Relaxed structures from a DFT study of atomic Cl adsorbed on Si0.5Ge0.5(100)-(2×1), with one H on each dimer atom

They can include metastable forms and reference structures, such as a clean host or a free molecule. Learned potentials proposed many of the starting structures, and made any amorphous part.

A slab (Ge28H24Si28), relaxed in r2SCAN+rVV10 with the first 32 atoms held:
80
Lattice="11.0667 0 0 0 11.0667 0 0 0 28" pbc="T T F"
H 3.598 0.842 5.015
H 9.121 0.841 5.006
H 4.704 1.916 5.021
H 10.257 1.954 5.036
H 0.807 3.582 5.037
H 6.372 3.599 5.017
H 1.93 4.685 5.029
H 7.483 4.721 5.046
H 9.133 6.326 5.044
H 3.584 6.371 5
H 4.724 7.489 5.036
H 10.237 7.505 5.044
H 0.831 9.102 5.049
H 6.342 9.119 5.042
H 1.928 10.234 5.017
H 7.467 10.225 5.018
Ge 2.767 0 5.959
Ge 8.3 0 5.959
Si 0 2.767 5.959
Ge 5.533 2.767 5.959
Ge 2.767 5.533 5.959
Si 8.3 5.533 5.959
Si 0 8.3 5.959
Si 5.533 8.3 5.959
Si 1.383 1.383 7.343
Ge 6.917 1.383 7.343
Si 4.15 4.15 7.343
Ge 9.683 4.15 7.343
Si 1.383 6.917 7.343
Si 6.917 6.917 7.343
Ge 4.15 9.683 7.343
Ge 9.683 9.683 7.343
Si 2.733 2.804 8.678
Si 0.043 5.515 8.704
Ge 5.531 5.536 8.716
Ge 2.752 8.281 8.738
Si 8.261 8.294 8.693
Si 5.547 11.053 8.715
Ge 11.063 0.047 8.759
Ge 8.336 2.737 8.788
Ge 4.136 1.396 10.008
Ge 9.653 6.882 10.01
Si 1.36 4.122 10.121
Si 6.933 4.167 10.051
Si 1.396 9.704 10.052
Si 9.718 1.396 10.234
Ge 4.163 6.923 10.214
Ge 6.912 9.675 10.155
Ge 5.577 2.787 11.393
Si 8.268 5.505 11.389
Ge 11.053 8.323 11.357
Si 2.771 11.059 11.353
Si 0.033 2.775 11.579
Ge 2.708 5.502 11.588
Si 5.531 8.328 11.618
Ge 8.328 11.063 11.634
Si 1.457 1.289 12.815
Si 6.999 6.881 12.821
Si 4.086 9.788 12.837
Ge 4.182 4.064 12.919
Ge 9.584 4.166 12.895
Ge 1.276 6.983 12.924
Si 9.78 9.609 12.901
Ge 6.898 1.491 12.98
Si 5.03 0.467 14.093
Ge 3.263 2.16 14.146
Si 5.806 5.329 14.113
Si 10.518 6.017 14.114
Ge 8.818 7.778 14.12
Ge 2.269 8.873 14.116
Si 0.51 10.59 14.062
Ge 8.181 2.929 14.577
H 6.879 4.263 14.581
H 5.364 5.839 15.443
H 5.344 0.047 15.491
H 10.864 5.659 15.522
H 8.377 8.149 15.544
H 0.163 11.002 15.456
H 2.838 2.521 15.578
H 2.662 8.536 15.564
